Relaxed structures from a DFT study of H at the coincidence interface of Ir(111) with N-terminated WC-type TaN(0001)

They can include metastable forms and reference structures, such as a clean host or a free molecule. Learned potentials proposed many of the starting structures, and made any amorphous part.

A periodic cell (HIr93N52Ta39), relaxed in r2SCAN with the first 42 atoms held:
185
Lattice="10.8748 0 0 -5.4374 9.4178 0 -0.4424 0.3898 22.8331" pbc="T T T"
Ta 2.518 2.429 19.241
Ta 5.437 3.144 19.211
Ta 8.373 3.817 19.227
Ta 0.431 4.548 19.25
Ta 3.359 5.335 19.235
Ta 6.307 6.026 19.199
Ta -1.634 6.714 19.235
Ta -3.7 8.926 19.242
Ta 7.546 0.942 19.285
Ta -0.363 1.655 19.287
Ta 1.271 7.481 19.29
Ta 4.24 8.224 19.278
Ta -0.823 9.672 19.267
N 5.052 4.891 20.339
N -2.933 5.482 20.339
N 4.171 2.059 20.404
N 7.041 2.669 20.366
N -0.926 3.288 20.415
N 2.119 4.188 20.413
N -0.013 6.172 20.416
N 3.01 7.044 20.401
N 6.004 7.678 20.366
N -2.02 8.349 20.378
N 9.274 0.473 20.512
N 1.413 1.151 20.454
N 0.789 9.212 20.477
Ir 5.238 0.463 22.201
Ir -0.283 5.341 22.249
Ir -0.427 0.524 22.306
Ir 2.227 0.54 22.324
Ir 7.886 0.484 22.339
Ir 3.841 2.701 22.312
Ir 6.597 2.845 22.31
Ir -1.568 2.986 22.341
Ir 2.414 5.045 22.276
Ir 5.122 5.132 22.324
Ir -3.023 5.276 22.327
Ir 3.671 7.456 22.255
Ir -4.503 7.576 22.338
Ir -1.763 7.695 22.265
Ir 1.035 7.58 22.386
Ir 1.052 2.857 22.463
Ir -1.246 8.755 1.643
Ir 0.117 1.696 1.718
Ir 2.86 1.654 1.711
Ir 5.602 1.659 1.656
Ir 8.315 1.709 1.676
Ir 4.22 3.995 1.666
Ir 6.936 4.041 1.652
Ir -1.227 4.09 1.682
Ir 1.486 4.051 1.702
Ir -2.61 6.417 1.664
Ir 0.105 6.416 1.677
Ir 2.837 6.351 1.666
Ir 5.535 6.366 1.664
Ir -4.001 8.738 1.688
Ir 4.201 8.732 1.682
Ir 1.501 8.751 1.678
Ir 1.486 0.905 3.916
Ir 4.22 0.89 3.876
Ir 6.929 0.896 3.881
Ir 9.632 0.907 3.907
Ir 2.855 3.235 3.881
Ir 5.572 3.242 3.882
Ir 0.119 3.272 3.903
Ir 8.276 3.261 3.884
Ir -1.245 5.622 3.899
Ir 1.493 5.596 3.904
Ir 4.201 5.588 3.886
Ir 6.912 5.604 3.88
Ir -2.588 7.968 3.884
Ir 0.141 7.97 3.905
Ir 2.852 7.955 3.876
Ir 5.548 7.951 3.899
Ir 0.127 0.12 6.098
Ir 2.852 0.123 6.099
Ir 5.581 0.112 6.12
Ir -1.244 2.476 6.12
Ir 1.479 2.479 6.125
Ir 4.21 2.469 6.121
Ir 6.923 2.47 6.122
Ir -2.602 4.83 6.121
Ir 0.122 4.829 6.116
Ir 2.836 4.819 6.126
Ir 5.562 4.809 6.116
Ir -3.946 7.18 6.098
Ir -1.23 7.189 6.102
Ir 1.492 7.174 6.114
Ir 4.209 7.165 6.103
Ir 2.847 9.517 6.116
Ir 0.076 1.701 8.323
Ir 2.838 1.71 8.331
Ir 8.24 1.662 8.338
Ir 4.182 4.005 8.348
Ir 6.9 4.031 8.34
Ir 5.581 6.349 8.324
Ir -2.554 6.44 8.32
Ir 0.149 6.398 8.291
Ir 4.219 8.71 8.303
Ir -3.942 8.772 8.294
Ir -1.191 8.797 8.299
Ir 5.584 1.679 8.352
Ir -1.284 4.083 8.356
Ir 1.43 4.056 8.363
Ir 2.841 6.34 8.355
Ir 1.5 8.671 8.38
H -0.774 7.526 10.431
Ir -2.513 8.124 10.435
Ir 9.584 0.812 10.472
Ir 1.435 0.939 10.457
Ir 4.209 1.11 10.503
Ir 7.995 3.109 10.537
Ir -0.109 3.271 10.498
Ir 2.65 3.333 10.524
Ir 4.411 5.413 10.515
Ir 7.119 5.647 10.526
Ir -0.991 5.883 10.529
Ir 2.981 7.783 10.482
Ir 5.64 7.927 10.452
Ir 6.871 0.653 10.562
N 4.249 1.922 12.304
N 7.139 2.677 12.292
N 2.146 4.059 12.306
N 5.018 4.806 12.302
N -2.945 5.542 12.345
N 0.004 6.226 12.273
N 2.908 7.072 12.318
N 0.889 9.203 12.283
N 9.287 0.508 12.416
N 1.298 1.152 12.424
N -0.717 3.312 12.382
N 5.856 7.778 12.42
N -2.151 8.395 12.383
Ta 3.359 5.328 13.448
Ta 1.233 7.48 13.445
Ta 7.546 0.972 13.484
Ta 2.571 2.404 13.482
Ta 5.471 3.133 13.475
Ta 8.403 3.839 13.481
Ta 0.467 4.589 13.464
Ta 6.265 6.012 13.474
Ta -1.639 6.716 13.477
Ta 4.177 8.2 13.524
Ta -0.81 9.634 13.452
Ta -0.381 1.684 13.555
Ta -3.735 8.917 13.553
N 9.213 0.471 15.009
N 1.289 1.199 15.01
N 4.21 1.919 14.958
N 7.136 2.638 14.96
N -0.811 3.359 14.991
N 2.126 4.105 14.954
N 5.041 4.828 14.951
N -2.899 5.521 14.959
N 0.026 6.258 14.957
N 2.939 6.998 14.967
N 5.87 7.711 14.996
N -2.06 8.431 14.982
N 0.846 9.165 14.957
Ta 5.459 3.126 16.349
Ta 7.549 0.949 16.385
Ta -0.391 1.676 16.405
Ta 2.537 2.409 16.371
Ta 8.391 3.842 16.363
Ta 0.442 4.574 16.363
Ta 3.364 5.307 16.353
Ta 6.297 6.023 16.353
Ta -1.643 6.744 16.36
Ta 1.275 7.476 16.367
Ta 4.2 8.199 16.39
Ta -3.734 8.922 16.387
Ta -0.811 9.648 16.366
N 5.03 4.827 17.733
N -2.899 5.534 17.739
N 9.232 0.465 17.814
N 1.292 1.199 17.782
N 4.204 1.927 17.763
N 7.129 2.624 17.759
N -0.813 3.357 17.774
N 2.104 4.105 17.758
N 0.029 6.264 17.774
N 2.935 7 17.777
N 5.885 7.719 17.763
N -2.047 8.445 17.764
N 0.858 9.164 17.803

A periodic cell (HIr93N52Ta39), relaxed in r2SCAN with the first 42 atoms held:
185
Lattice="10.8748 0 0 -5.4374 9.4178 0 -0.4424 0.3898 22.8331" pbc="T T T"
Ta 2.518 2.429 19.241
Ta 5.437 3.144 19.211
Ta 8.373 3.817 19.227
Ta 0.431 4.548 19.25
Ta 3.359 5.335 19.235
Ta 6.307 6.026 19.199
Ta -1.634 6.714 19.235
Ta -3.7 8.926 19.242
Ta 7.546 0.942 19.285
Ta -0.363 1.655 19.287
Ta 1.271 7.481 19.29
Ta 4.24 8.224 19.278
Ta -0.823 9.672 19.267
N 5.052 4.891 20.339
N -2.933 5.482 20.339
N 4.171 2.059 20.404
N 7.041 2.669 20.366
N -0.926 3.288 20.415
N 2.119 4.188 20.413
N -0.013 6.172 20.416
N 3.01 7.044 20.401
N 6.004 7.678 20.366
N -2.02 8.349 20.378
N 9.274 0.473 20.512
N 1.413 1.151 20.454
N 0.789 9.212 20.477
Ir 5.238 0.463 22.201
Ir -0.283 5.341 22.249
Ir -0.427 0.524 22.306
Ir 2.227 0.54 22.324
Ir 7.886 0.484 22.339
Ir 3.841 2.701 22.312
Ir 6.597 2.845 22.31
Ir -1.568 2.986 22.341
Ir 2.414 5.045 22.276
Ir 5.122 5.132 22.324
Ir -3.023 5.276 22.327
Ir 3.671 7.456 22.255
Ir -4.503 7.576 22.338
Ir -1.763 7.695 22.265
Ir 1.035 7.58 22.386
Ir 1.052 2.857 22.463
Ir -1.25 8.753 1.644
Ir 0.114 1.695 1.721
Ir 2.857 1.653 1.711
Ir 5.599 1.657 1.657
Ir 8.311 1.708 1.678
Ir 4.217 3.994 1.665
Ir 6.933 4.041 1.652
Ir -1.231 4.09 1.683
Ir 1.481 4.051 1.702
Ir -2.614 6.416 1.664
Ir 0.101 6.415 1.678
Ir 2.833 6.35 1.667
Ir 5.532 6.365 1.664
Ir -4.003 8.736 1.69
Ir 1.498 8.75 1.679
Ir 4.198 8.731 1.683
Ir 1.481 0.903 3.917
Ir 4.214 0.889 3.877
Ir 6.921 0.894 3.882
Ir 9.625 0.907 3.909
Ir 2.85 3.234 3.881
Ir 5.565 3.241 3.882
Ir 0.113 3.269 3.901
Ir 8.269 3.26 3.884
Ir -1.251 5.622 3.901
Ir 1.486 5.595 3.906
Ir 4.194 5.587 3.886
Ir 6.906 5.604 3.881
Ir 5.541 7.949 3.9
Ir -2.594 7.967 3.885
Ir 0.132 7.968 3.909
Ir 2.84 7.953 3.88
Ir 0.121 0.118 6.095
Ir 2.846 0.12 6.102
Ir 5.57 0.106 6.128
Ir -1.252 2.479 6.124
Ir 1.472 2.476 6.124
Ir 4.202 2.466 6.121
Ir 6.913 2.469 6.121
Ir -2.611 4.828 6.123
Ir 0.114 4.823 6.114
Ir 2.827 4.819 6.127
Ir 5.554 4.808 6.116
Ir -3.954 7.178 6.103
Ir -1.246 7.185 6.109
Ir 1.48 7.171 6.12
Ir 4.199 7.165 6.101
Ir 2.838 9.518 6.116
Ir 0.068 1.696 8.316
Ir 2.834 1.709 8.331
Ir 8.23 1.664 8.336
Ir 4.172 4.003 8.347
Ir 6.888 4.029 8.336
Ir 5.57 6.348 8.325
Ir -2.561 6.442 8.34
Ir 0.136 6.407 8.303
Ir 4.214 8.71 8.298
Ir -3.947 8.774 8.295
Ir -1.2 8.787 8.33
Ir 5.572 1.675 8.355
Ir 1.422 4.05 8.357
Ir -1.296 4.084 8.363
Ir 2.839 6.341 8.352
Ir 1.5 8.685 8.375
H 0.328 6.586 10.035
Ir 5.634 7.938 10.446
Ir -2.544 8.112 10.44
Ir 9.573 0.814 10.468
Ir 1.417 0.953 10.456
Ir 4.198 1.083 10.501
Ir 7.992 3.111 10.53
Ir -0.113 3.254 10.492
Ir 2.644 3.332 10.526
Ir 4.373 5.414 10.514
Ir 7.054 5.637 10.517
Ir 2.986 7.788 10.482
Ir 6.867 0.655 10.566
Ir -1.084 5.914 10.653
N 4.255 1.923 12.297
N 7.147 2.673 12.289
N 2.148 4.063 12.309
N 5.025 4.807 12.291
N -2.883 5.519 12.297
N 0.002 6.253 12.307
N 2.912 7.075 12.321
N 0.892 9.203 12.285
N 9.295 0.51 12.416
N 1.301 1.157 12.422
N -0.699 3.307 12.381
N 5.858 7.782 12.41
N -2.124 8.407 12.368
Ta 3.37 5.331 13.448
Ta 7.555 0.972 13.484
Ta 2.578 2.405 13.476
Ta 5.481 3.137 13.468
Ta 8.416 3.836 13.482
Ta 0.47 4.594 13.471
Ta 6.29 6.012 13.456
Ta -1.637 6.727 13.481
Ta 1.25 7.487 13.457
Ta 4.188 8.199 13.524
Ta -3.725 8.912 13.543
Ta -0.8 9.64 13.45
Ta -0.374 1.682 13.558
N 5.051 4.832 14.942
N -2.892 5.524 14.949
N 9.22 0.471 15.009
N 1.296 1.197 15.007
N 4.216 1.922 14.955
N 7.142 2.64 14.959
N -0.803 3.361 14.99
N 2.131 4.106 14.953
N 0.031 6.262 14.967
N 2.947 6.999 14.969
N 5.881 7.709 14.988
N -2.055 8.432 14.98
N 0.853 9.167 14.959
Ta 5.464 3.128 16.346
Ta 6.302 6.024 16.348
Ta 7.554 0.95 16.385
Ta -0.386 1.676 16.405
Ta 2.541 2.409 16.369
Ta 8.396 3.843 16.362
Ta 0.447 4.576 16.366
Ta 3.37 5.308 16.352
Ta -1.639 6.746 16.363
Ta 1.28 7.477 16.372
Ta 4.206 8.199 16.389
Ta -3.728 8.923 16.385
Ta -0.806 9.65 16.366
N 5.035 4.828 17.731
N -2.897 5.534 17.738
N 9.235 0.465 17.814
N 1.295 1.199 17.781
N 4.207 1.928 17.762
N 7.131 2.626 17.759
N -0.81 3.357 17.774
N 2.107 4.105 17.758
N 0.032 6.265 17.777
N 2.939 7 17.777
N 5.889 7.718 17.761
N -2.045 8.447 17.764
N 0.861 9.166 17.804

A periodic cell (HIr92N52Ta39), relaxed in r2SCAN with the first 42 atoms held:
184
Lattice="10.8748 0 0 -5.4374 9.4178 0 -0.4424 0.3898 22.8331" pbc="T T T"
Ta 2.518 2.429 19.241
Ta 5.437 3.144 19.211
Ta 8.373 3.817 19.227
Ta 0.431 4.548 19.25
Ta 3.359 5.335 19.235
Ta 6.307 6.026 19.199
Ta -1.634 6.714 19.235
Ta -3.7 8.926 19.242
Ta 7.546 0.942 19.285
Ta -0.363 1.655 19.287
Ta 1.271 7.481 19.29
Ta 4.24 8.224 19.278
Ta -0.823 9.672 19.267
N 5.052 4.891 20.339
N -2.933 5.482 20.339
N 4.171 2.059 20.404
N 7.041 2.669 20.366
N -0.926 3.288 20.415
N 2.119 4.188 20.413
N -0.013 6.172 20.416
N 3.01 7.044 20.401
N 6.004 7.678 20.366
N -2.02 8.349 20.378
N 9.274 0.473 20.512
N 1.413 1.151 20.454
N 0.789 9.212 20.477
Ir 5.238 0.463 22.201
Ir -0.283 5.341 22.249
Ir -0.427 0.524 22.306
Ir 2.227 0.54 22.324
Ir 7.886 0.484 22.339
Ir 3.841 2.701 22.312
Ir 6.597 2.845 22.31
Ir -1.568 2.986 22.341
Ir 2.414 5.045 22.276
Ir 5.122 5.132 22.324
Ir -3.023 5.276 22.327
Ir 3.671 7.456 22.255
Ir -4.503 7.576 22.338
Ir -1.763 7.695 22.265
Ir 1.035 7.58 22.386
Ir 1.052 2.857 22.463
Ir 0.12 1.698 1.724
Ir 2.859 1.662 1.722
Ir 5.596 1.661 1.664
Ir 8.313 1.711 1.681
Ir 4.218 3.998 1.673
Ir 6.935 4.044 1.655
Ir -1.228 4.093 1.686
Ir 1.486 4.051 1.706
Ir -2.611 6.42 1.666
Ir 0.105 6.419 1.678
Ir 2.837 6.355 1.668
Ir 5.536 6.37 1.668
Ir -4 8.743 1.695
Ir 4.2 8.736 1.689
Ir -1.249 8.759 1.65
Ir 1.499 8.754 1.679
Ir 1.476 0.906 3.939
Ir 4.221 0.891 3.891
Ir 6.929 0.901 3.885
Ir 9.631 0.911 3.913
Ir 5.57 3.247 3.887
Ir 0.117 3.277 3.91
Ir 2.85 3.251 3.905
Ir 8.275 3.265 3.889
Ir -1.245 5.627 3.905
Ir 1.491 5.604 3.904
Ir 4.202 5.597 3.887
Ir 6.912 5.609 3.888
Ir -2.59 7.971 3.892
Ir 0.141 7.972 3.908
Ir 2.852 7.961 3.885
Ir 5.546 7.955 3.91
Ir 0.114 0.119 6.133
Ir 2.85 0.125 6.121
Ir 5.573 0.118 6.125
Ir 8.277 0.104 6.128
Ir -1.245 2.483 6.129
Ir 1.474 2.487 6.137
Ir 4.203 2.471 6.124
Ir 6.92 2.476 6.13
Ir -2.603 4.836 6.125
Ir 0.124 4.846 6.128
Ir 2.835 4.826 6.129
Ir 5.562 4.817 6.125
Ir -3.946 7.188 6.104
Ir -1.227 7.195 6.113
Ir 1.492 7.184 6.126
Ir 4.202 7.173 6.127
Ir 0.073 1.711 8.332
Ir 2.833 1.722 8.338
Ir 4.166 4.024 8.344
Ir 6.905 4.041 8.339
Ir 0.174 6.428 8.34
Ir 5.565 6.368 8.347
Ir -2.538 6.461 8.334
Ir -3.949 8.772 8.316
Ir -1.19 8.793 8.341
Ir 8.243 1.649 8.358
Ir 5.575 1.694 8.359
Ir -1.283 4.104 8.364
Ir 1.428 4.075 8.379
Ir 2.856 6.388 8.37
Ir 1.483 8.706 8.367
Ir 4.191 8.703 8.362
Ir -2.509 8.096 10.443
Ir 6.848 0.693 10.53
Ir 9.592 0.81 10.466
Ir 1.424 0.945 10.46
Ir 4.2 1.093 10.507
Ir 8.004 3.113 10.54
Ir -0.11 3.295 10.497
Ir 2.664 3.341 10.525
Ir 4.494 5.343 10.502
Ir 7.147 5.644 10.52
Ir -0.96 5.919 10.524
Ir 5.619 7.926 10.453
H 2.892 7.158 11.302
N 0.025 6.265 12.235
N 0.926 9.175 12.234
N 4.251 1.92 12.302
N 7.144 2.677 12.285
N 2.148 4.052 12.307
N 5.013 4.801 12.314
N -2.942 5.535 12.342
N 2.923 7.059 12.317
N 9.279 0.449 12.382
N 1.294 1.152 12.42
N -0.72 3.299 12.376
N 5.841 7.765 12.404
N -2.119 8.396 12.365
Ta 0.461 4.59 13.45
Ta 1.239 7.479 13.444
Ta -0.789 9.63 13.434
Ta 7.551 0.965 13.465
Ta -0.385 1.666 13.537
Ta 2.57 2.394 13.48
Ta 5.48 3.126 13.473
Ta 8.411 3.832 13.479
Ta 3.357 5.312 13.452
Ta 6.273 6.007 13.477
Ta -1.634 6.708 13.461
Ta 4.181 8.19 13.527
Ta -3.725 8.899 13.53
N 0.021 6.25 14.946
N 2.939 6.991 14.95
N 0.849 9.165 14.941
N 9.218 0.468 14.997
N 1.291 1.192 15.001
N 4.213 1.913 14.954
N 7.14 2.632 14.957
N -0.808 3.352 14.983
N 2.123 4.097 14.95
N 5.045 4.82 14.951
N -2.895 5.517 14.957
N 5.885 7.704 14.989
N -2.058 8.427 14.971
Ta 5.461 3.122 16.347
Ta 7.552 0.946 16.378
Ta -0.389 1.671 16.398
Ta 2.538 2.403 16.368
Ta 8.394 3.838 16.361
Ta 0.443 4.57 16.358
Ta 3.364 5.303 16.35
Ta 6.3 6.019 16.352
Ta -1.642 6.741 16.354
Ta 1.275 7.471 16.36
Ta 4.204 8.195 16.384
Ta -3.73 8.919 16.38
Ta -0.809 9.644 16.359
N 5.031 4.824 17.733
N -2.897 5.532 17.737
N 9.234 0.463 17.81
N 1.292 1.196 17.779
N 4.206 1.923 17.761
N 7.131 2.62 17.757
N -0.811 3.353 17.771
N 2.103 4.103 17.756
N 0.03 6.262 17.771
N 2.935 6.998 17.773
N 5.887 7.717 17.76
N -2.046 8.443 17.76
N 0.86 9.162 17.799

A periodic cell (HIr93N52Ta39), relaxed in r2SCAN with the first 42 atoms held:
185
Lattice="10.8748 0 0 -5.4374 9.4178 0 -0.4424 0.3898 22.8331" pbc="T T T"
Ta 2.518 2.429 19.241
Ta 5.437 3.144 19.211
Ta 8.373 3.817 19.227
Ta 0.431 4.548 19.25
Ta 3.359 5.335 19.235
Ta 6.307 6.026 19.199
Ta -1.634 6.714 19.235
Ta -3.7 8.926 19.242
Ta 7.546 0.942 19.285
Ta -0.363 1.655 19.287
Ta 1.271 7.481 19.29
Ta 4.24 8.224 19.278
Ta -0.823 9.672 19.267
N 5.052 4.891 20.339
N -2.933 5.482 20.339
N 4.171 2.059 20.404
N 7.041 2.669 20.366
N -0.926 3.288 20.415
N 2.119 4.188 20.413
N -0.013 6.172 20.416
N 3.01 7.044 20.401
N 6.004 7.678 20.366
N -2.02 8.349 20.378
N 9.274 0.473 20.512
N 1.413 1.151 20.454
N 0.789 9.212 20.477
Ir 5.238 0.463 22.201
Ir -0.283 5.341 22.249
Ir -0.427 0.524 22.306
Ir 2.227 0.54 22.324
Ir 7.886 0.484 22.339
Ir 3.841 2.701 22.312
Ir 6.597 2.845 22.31
Ir -1.568 2.986 22.341
Ir 2.414 5.045 22.276
Ir 5.122 5.132 22.324
Ir -3.023 5.276 22.327
Ir 3.671 7.456 22.255
Ir -4.503 7.576 22.338
Ir -1.763 7.695 22.265
Ir 1.035 7.58 22.386
Ir 1.052 2.857 22.463
Ir -1.25 8.753 1.642
Ir 0.116 1.693 1.719
Ir 2.856 1.65 1.71
Ir 5.599 1.657 1.656
Ir 8.312 1.707 1.679
Ir 1.482 4.049 1.701
Ir 4.218 3.991 1.666
Ir 6.935 4.039 1.653
Ir -1.229 4.088 1.684
Ir 2.835 6.349 1.666
Ir -2.612 6.415 1.664
Ir 0.103 6.414 1.677
Ir 5.534 6.363 1.665
Ir -4.001 8.734 1.687
Ir 1.498 8.749 1.679
Ir 4.199 8.73 1.686
Ir 1.482 0.9 3.919
Ir 4.215 0.888 3.875
Ir 6.925 0.893 3.883
Ir 9.629 0.902 3.909
Ir 2.852 3.229 3.877
Ir 5.568 3.239 3.882
Ir 0.115 3.267 3.905
Ir 8.273 3.257 3.886
Ir -1.249 5.619 3.901
Ir 1.489 5.592 3.902
Ir 4.199 5.584 3.885
Ir 6.909 5.601 3.884
Ir 5.546 7.948 3.901
Ir -2.592 7.965 3.888
Ir 0.136 7.967 3.904
Ir 2.849 7.953 3.877
Ir 0.123 0.114 6.104
Ir 2.848 0.116 6.109
Ir 5.571 0.108 6.117
Ir -1.248 2.473 6.124
Ir 1.472 2.47 6.128
Ir 4.204 2.461 6.122
Ir 6.919 2.467 6.124
Ir -2.607 4.824 6.124
Ir 0.115 4.827 6.12
Ir 2.832 4.806 6.112
Ir 5.56 4.804 6.118
Ir -3.949 7.175 6.101
Ir -1.235 7.183 6.106
Ir 1.481 7.167 6.104
Ir 4.204 7.159 6.105
Ir 2.841 9.512 6.121
Ir 0.068 1.694 8.327
Ir 2.835 1.705 8.336
Ir 8.24 1.657 8.344
Ir 4.179 4.001 8.348
Ir 6.894 4.027 8.343
Ir 2.84 6.327 8.297
Ir -2.55 6.447 8.337
Ir 0.137 6.398 8.316
Ir 5.577 6.351 8.332
Ir 1.478 8.681 8.348
Ir 4.209 8.698 8.312
Ir -3.944 8.766 8.308
Ir -1.19 8.782 8.332
Ir 5.576 1.672 8.351
Ir 1.431 4.049 8.355
Ir -1.292 4.088 8.371
H 1.553 6.905 10.44
Ir 2.903 7.746 10.434
Ir -2.501 8.095 10.443
Ir 9.575 0.797 10.47
Ir 1.421 0.945 10.462
Ir 4.204 1.089 10.506
Ir 7.992 3.101 10.537
Ir -0.103 3.275 10.499
Ir 2.65 3.334 10.523
Ir 4.404 5.412 10.521
Ir 7.111 5.641 10.528
Ir -1.011 5.896 10.524
Ir 5.636 7.926 10.461
Ir 6.873 0.644 10.558
N -0.002 6.268 12.247
N 4.25 1.927 12.301
N 7.141 2.686 12.294
N 2.148 4.066 12.304
N 5.018 4.813 12.303
N -2.945 5.542 12.343
N 2.922 7.111 12.348
N 0.896 9.205 12.289
N 9.3 0.515 12.422
N 1.29 1.158 12.423
N -0.719 3.312 12.379
N 5.866 7.795 12.422
N -2.117 8.406 12.367
Ta 0.466 4.605 13.45
Ta 3.36 5.339 13.446
Ta 4.637 0.23 13.452
Ta 7.551 0.979 13.484
Ta 2.573 2.41 13.48
Ta 5.476 3.14 13.473
Ta 8.41 3.845 13.482
Ta 6.271 6.021 13.48
Ta -1.643 6.718 13.467
Ta 1.236 7.486 13.456
Ta 4.182 8.203 13.525
Ta -3.713 8.917 13.543
Ta -0.373 1.696 13.558
N 9.217 0.476 15.009
N 1.296 1.203 15.006
N 4.213 1.925 14.957
N 7.139 2.642 14.961
N -0.806 3.365 14.99
N 2.127 4.112 14.95
N 5.044 4.833 14.95
N -2.896 5.525 14.96
N 0.025 6.261 14.952
N 2.945 7.002 14.974
N 5.881 7.711 14.996
N -2.057 8.435 14.979
N 0.85 9.171 14.957
Ta 5.461 3.13 16.348
Ta 7.552 0.953 16.385
Ta -0.388 1.68 16.405
Ta 2.539 2.413 16.37
Ta 8.394 3.845 16.363
Ta 0.445 4.578 16.36
Ta 3.366 5.311 16.353
Ta 6.3 6.026 16.354
Ta -1.641 6.747 16.358
Ta 1.277 7.478 16.369
Ta 4.205 8.202 16.391
Ta -3.73 8.926 16.385
Ta -0.808 9.652 16.366
N 5.032 4.829 17.733
N -2.896 5.536 17.739
N 9.234 0.468 17.814
N 1.294 1.201 17.781
N 4.205 1.929 17.762
N 7.13 2.626 17.759
N -0.811 3.36 17.773
N 2.104 4.107 17.757
N 0.03 6.266 17.773
N 2.937 7.002 17.777
N 5.888 7.721 17.763
N -2.046 8.447 17.762
N 0.86 9.166 17.804

A periodic cell (HIr93N52Ta39), relaxed in r2SCAN with the first 42 atoms held:
185
Lattice="10.8748 0 0 -5.4374 9.4178 0 -0.4424 0.3898 22.8331" pbc="T T T"
Ta 2.518 2.429 19.241
Ta 5.437 3.144 19.211
Ta 8.373 3.817 19.227
Ta 0.431 4.548 19.25
Ta 3.359 5.335 19.235
Ta 6.307 6.026 19.199
Ta -1.634 6.714 19.235
Ta -3.7 8.926 19.242
Ta 7.546 0.942 19.285
Ta -0.363 1.655 19.287
Ta 1.271 7.481 19.29
Ta 4.24 8.224 19.278
Ta -0.823 9.672 19.267
N 5.052 4.891 20.339
N -2.933 5.482 20.339
N 4.171 2.059 20.404
N 7.041 2.669 20.366
N -0.926 3.288 20.415
N 2.119 4.188 20.413
N -0.013 6.172 20.416
N 3.01 7.044 20.401
N 6.004 7.678 20.366
N -2.02 8.349 20.378
N 9.274 0.473 20.512
N 1.413 1.151 20.454
N 0.789 9.212 20.477
Ir 5.238 0.463 22.201
Ir -0.283 5.341 22.249
Ir -0.427 0.524 22.306
Ir 2.227 0.54 22.324
Ir 7.886 0.484 22.339
Ir 3.841 2.701 22.312
Ir 6.597 2.845 22.31
Ir -1.568 2.986 22.341
Ir 2.414 5.045 22.276
Ir 5.122 5.132 22.324
Ir -3.023 5.276 22.327
Ir 3.671 7.456 22.255
Ir -4.503 7.576 22.338
Ir -1.763 7.695 22.265
Ir 1.035 7.58 22.386
Ir 1.052 2.857 22.463
Ir -1.245 8.754 1.643
Ir 0.118 1.697 1.72
Ir 2.861 1.654 1.711
Ir 5.602 1.658 1.656
Ir 8.314 1.709 1.678
Ir 4.22 3.994 1.666
Ir 6.936 4.04 1.652
Ir -1.227 4.09 1.685
Ir 1.486 4.051 1.704
Ir -2.61 6.415 1.664
Ir 0.106 6.414 1.679
Ir 2.836 6.35 1.668
Ir 5.535 6.364 1.664
Ir -3.999 8.736 1.692
Ir 1.5 8.75 1.679
Ir 4.2 8.732 1.685
Ir 1.487 0.903 3.915
Ir 4.221 0.889 3.877
Ir 6.928 0.894 3.884
Ir 9.632 0.906 3.906
Ir 2.856 3.235 3.885
Ir 5.571 3.241 3.883
Ir 0.12 3.271 3.908
Ir 8.276 3.26 3.885
Ir -1.243 5.62 3.904
Ir 1.494 5.595 3.911
Ir 4.201 5.588 3.889
Ir 6.913 5.602 3.882
Ir -2.588 7.966 3.883
Ir 0.141 7.968 3.911
Ir 2.85 7.954 3.88
Ir 5.55 7.95 3.895
Ir 0.129 0.118 6.096
Ir 2.855 0.119 6.103
Ir 5.578 0.106 6.128
Ir -1.243 2.478 6.122
Ir 1.48 2.473 6.12
Ir 4.209 2.466 6.122
Ir 6.922 2.468 6.121
Ir -2.602 4.827 6.124
Ir 0.121 4.832 6.128
Ir 2.836 4.819 6.133
Ir 5.561 4.806 6.118
Ir -3.946 7.178 6.099
Ir -1.236 7.188 6.101
Ir 1.486 7.172 6.123
Ir 4.211 7.168 6.097
Ir 2.845 9.516 6.118
Ir 0.074 1.695 8.316
Ir 2.842 1.709 8.334
Ir 8.239 1.665 8.336
Ir 6.896 4.027 8.339
Ir 5.579 6.347 8.32
Ir -2.547 6.443 8.335
Ir 0.115 6.424 8.348
Ir 4.222 8.71 8.299
Ir -3.938 8.769 8.295
Ir -1.188 8.784 8.332
Ir 5.58 1.672 8.354
Ir 1.432 4.016 8.373
Ir 4.195 3.995 8.357
Ir -1.297 4.083 8.376
Ir 2.874 6.351 8.37
Ir 1.502 8.689 8.382
H 1.459 5.693 9.312
Ir 5.648 7.93 10.45
Ir -2.525 8.098 10.442
Ir 9.583 0.809 10.469
Ir 1.424 0.943 10.455
Ir 4.207 1.071 10.502
Ir 8 3.113 10.538
Ir -0.108 3.247 10.504
Ir 2.674 3.299 10.546
Ir 4.408 5.411 10.521
Ir 7.102 5.643 10.527
Ir -1.066 5.883 10.549
Ir 3.006 7.81 10.499
Ir 6.872 0.663 10.567
N -0.007 6.257 12.236
N 4.25 1.925 12.297
N 7.139 2.679 12.293
N 2.146 4.062 12.303
N 5.02 4.804 12.305
N -2.945 5.534 12.341
N 2.91 7.071 12.319
N 0.888 9.21 12.28
N 9.289 0.516 12.416
N 1.295 1.154 12.422
N -0.716 3.301 12.383
N 5.853 7.781 12.418
N -2.131 8.4 12.366
Ta 0.461 4.601 13.449
Ta 3.358 5.33 13.449
Ta 1.235 7.484 13.435
Ta -0.809 9.64 13.448
Ta 7.548 0.974 13.485
Ta 2.57 2.406 13.478
Ta 5.472 3.133 13.473
Ta 8.408 3.838 13.483
Ta 6.267 6.014 13.475
Ta -1.643 6.716 13.465
Ta 4.179 8.203 13.525
Ta -3.73 8.914 13.546
Ta -0.377 1.683 13.562
N 2.123 4.109 14.949
N 0.024 6.26 14.945
N 9.214 0.472 15.009
N 1.292 1.199 15.008
N 4.21 1.921 14.956
N 7.137 2.639 14.96
N -0.809 3.362 14.989
N 5.042 4.83 14.95
N -2.897 5.522 14.957
N 2.939 6.999 14.967
N 5.872 7.713 14.994
N -2.06 8.431 14.976
N 0.846 9.165 14.953
Ta 5.459 3.128 16.348
Ta 7.549 0.949 16.385
Ta -0.39 1.677 16.406
Ta 2.537 2.41 16.37
Ta 8.392 3.843 16.363
Ta 0.442 4.576 16.359
Ta 3.363 5.308 16.352
Ta 6.297 6.024 16.353
Ta -1.643 6.745 16.356
Ta 1.274 7.476 16.364
Ta 4.2 8.199 16.39
Ta -3.732 8.923 16.385
Ta -0.811 9.648 16.364
N 5.03 4.827 17.733
N -2.898 5.535 17.738
N 9.232 0.466 17.814
N 1.293 1.199 17.782
N 4.204 1.927 17.762
N 7.129 2.625 17.759
N -0.812 3.359 17.773
N 2.103 4.106 17.756
N 0.029 6.265 17.772
N 2.934 7 17.776
N 5.886 7.72 17.762
N -2.047 8.445 17.762
N 0.858 9.164 17.802
